Relaxed crystal structures

ZnThN2 (P3m1), relaxed in HSE06+D3:
{"group": "P3m1", "cell": {"a": 3.627, "c": 5.286}, "sites": [["Th", "1a", 0, 0, 0], ["N", "1b", "1/3", "2/3", 0.1866], ["N", "1c", "2/3", "1/3", 0.7301], ["Zn", "1b", "1/3", "2/3", 0.5496]]}

Zn2HfTiN4 (Pm), relaxed in HSE06+D3:
{"group": "Pm", "cell": {"a": 5.437, "b": 3.124, "c": 5.206, "beta": 89.8}, "sites": [["Ti", "1a", 0, 0, 0], ["Hf", "1b", 0.4955, 0.5, -0.0223], ["N", "1a", 0.31, 0, 0.1724], ["N", "1b", 0.8404, 0.5, 0.1656], ["N", "1a", 0.6584, 0, 0.7317], ["N", "1b", 0.1532, 0.5, 0.7415], ["Zn", "1a", 0.3149, 0, 0.5388], ["Zn", "1b", 0.8315, 0.5, 0.5374]]}

ThZnPN (P4/nmm), relaxed in r2SCAN:
{"group": "P4/nmm", "origin": 2, "cell": {"a": 4.021, "c": 8.923}, "sites": [["Th", "2c", 0.25, 0.25, 0.1318], ["P", "2c", 0.25, 0.25, 0.6625], ["Zn", "2b", 0.75, 0.25, 0.5], ["N", "2a", 0.75, 0.25, 0]]}

ThZnPN (R-3m), relaxed in r2SCAN:
{"group": "R-3m", "cell": {"a": 4.008, "c": 31.428}, "sites": [["Th", "6c", 0, 0, 0.3801], ["Zn", "6c", 0, 0, 0.1961], ["P", "6c", 0, 0, 0.1154], ["N", "6c", 0, 0, 0.3046]]}

Zn2HfTiN4 (Pmn21), relaxed in HSE06+D3:
{"group": "Pmn2_1", "cell": {"a": 3.126, "b": 5.45, "c": 10.399}, "sites": [["Ti", "2a", 0, 0.4283, 0], ["Hf", "2a", 0, 0.0791, 0.4897], ["N", "2a", 0, 0.7352, 0.0869], ["N", "2a", 0, 0.7332, 0.5827], ["N", "2a", 0, 0.0803, 0.8662], ["N", "2a", 0, 0.4216, 0.3709], ["Zn", "2a", 0, 0.7458, 0.2719], ["Zn", "2a", 0, 0.7387, 0.7674]]}

Zn2HfTiN4 (Cm), relaxed in HSE06+D3:
{"group": "Cm", "cell": {"a": 11.756, "b": 3.13, "c": 5.427, "beta": 117.75}, "sites": [["Ti", "2a", 0, 0, 0], ["Hf", "2a", 0.4902, 0, 0.496], ["N", "2a", 0.0872, 0, 0.7776], ["N", "2a", 0.583, 0, 0.2407], ["N", "2a", 0.869, 0, 0.2071], ["N", "2a", 0.3688, 0, 0.7111], ["Zn", "2a", 0.2718, 0, 0.9406], ["Zn", "2a", 0.7675, 0, 0.4429]]}

Zn2HfTiN4 (Pmc21), relaxed in HSE06+D3:
{"group": "Pmc2_1", "cell": {"a": 3.134, "b": 5.429, "c": 10.399}, "sites": [["Ti", "2a", 0, 0.6711, 0], ["Hf", "2b", 0.5, 0.1677, 0.9903], ["N", "2a", 0, 0.9838, 0.0866], ["N", "2b", 0.5, 0.5157, 0.0836], ["N", "2a", 0, 0.3356, 0.8689], ["N", "2b", 0.5, 0.8284, 0.8692], ["Zn", "2a", 0, 0.0057, 0.2699], ["Zn", "2b", 0.5, 0.4981, 0.2697]]}

Zn2ZrTiN4 (Pm), relaxed in HSE06+D3:
{"group": "Pm", "cell": {"a": 5.456, "b": 3.135, "c": 5.194, "beta": 89.79}, "sites": [["Ti", "1a", 0, 0, 0], ["Zr", "1b", 0.4962, 0.5, -0.0173], ["N", "1a", 0.3078, 0, 0.1749], ["N", "1b", 0.8427, 0.5, 0.1673], ["N", "1a", 0.6594, 0, 0.7332], ["N", "1b", 0.1528, 0.5, 0.7426], ["Zn", "1a", 0.3157, 0, 0.5425], ["Zn", "1b", 0.8313, 0.5, 0.5399]]}

Zn2ScNbN4 (Pm), relaxed in r2SCAN:
{"group": "Pm", "cell": {"a": 5.59, "b": 3.159, "c": 5.26, "beta": 89.02}, "sites": [["Nb", "1a", 0, 0, 0], ["Sc", "1b", 0.4902, 0.5, -0.0308], ["N", "1a", 0.2929, 0, 0.1746], ["N", "1b", 0.8274, 0.5, 0.1659], ["N", "1a", 0.643, 0, 0.7226], ["N", "1b", 0.1371, 0.5, 0.7355], ["Zn", "1a", 0.3198, 0, 0.5396], ["Zn", "1b", 0.8108, 0.5, 0.5385]]}

Zn2ZrTiN4 (Pm), relaxed in r2SCAN:
{"group": "Pm", "cell": {"a": 5.524, "b": 3.171, "c": 5.241, "beta": 89.68}, "sites": [["Ti", "1a", 0, 0, 0], ["Zr", "1b", 0.4956, 0.5, -0.0225], ["N", "1a", 0.3073, 0, 0.1722], ["N", "1b", 0.8406, 0.5, 0.1652], ["N", "1a", 0.6567, 0, 0.7276], ["N", "1b", 0.1515, 0.5, 0.7374], ["Zn", "1a", 0.3129, 0, 0.5391], ["Zn", "1b", 0.8309, 0.5, 0.5377]]}

Zn2ZrTiN4 (Pc), relaxed in HSE06+D3:
{"group": "Pc", "cell": {"a": 5.195, "b": 6.312, "c": 5.419, "beta": 90.13}, "sites": [["Ti", "2a", 0, 0.1205, 0], ["Zr", "2a", 0.9882, 0.6304, 0.0089], ["N", "2a", 0.1719, 0.1104, 0.3342], ["N", "2a", 0.176, 0.6397, 0.358], ["N", "2a", 0.7451, 0.1213, 0.6844], ["N", "2a", 0.7368, 0.6267, 0.6808], ["Zn", "2a", 0.5433, 0.1212, 0.3426], ["Zn", "2a", 0.5443, 0.6303, 0.3513]]}

Zn2ZrTiN4 (Pc), relaxed in HSE06+D3:
{"group": "Pn", "cell": {"a": 5.146, "b": 5.801, "c": 6.642, "beta": 89.87}, "sites": [["Ti", "2a", 0, 0.8381, 0.125], ["Zr", "2a", 0.4941, 0.6608, 0.8713], ["Zn", "2a", -0.0024, 0.8414, 0.6238], ["Zn", "2a", 0.4989, 0.6727, 0.3748], ["N", "2a", 0.3676, 0.8277, 0.1235], ["N", "2a", 0.8983, 0.6734, 0.8873], ["N", "2a", 0.3932, 0.8481, 0.6229], ["N", "2a", 0.8937, 0.6819, 0.3628]]}
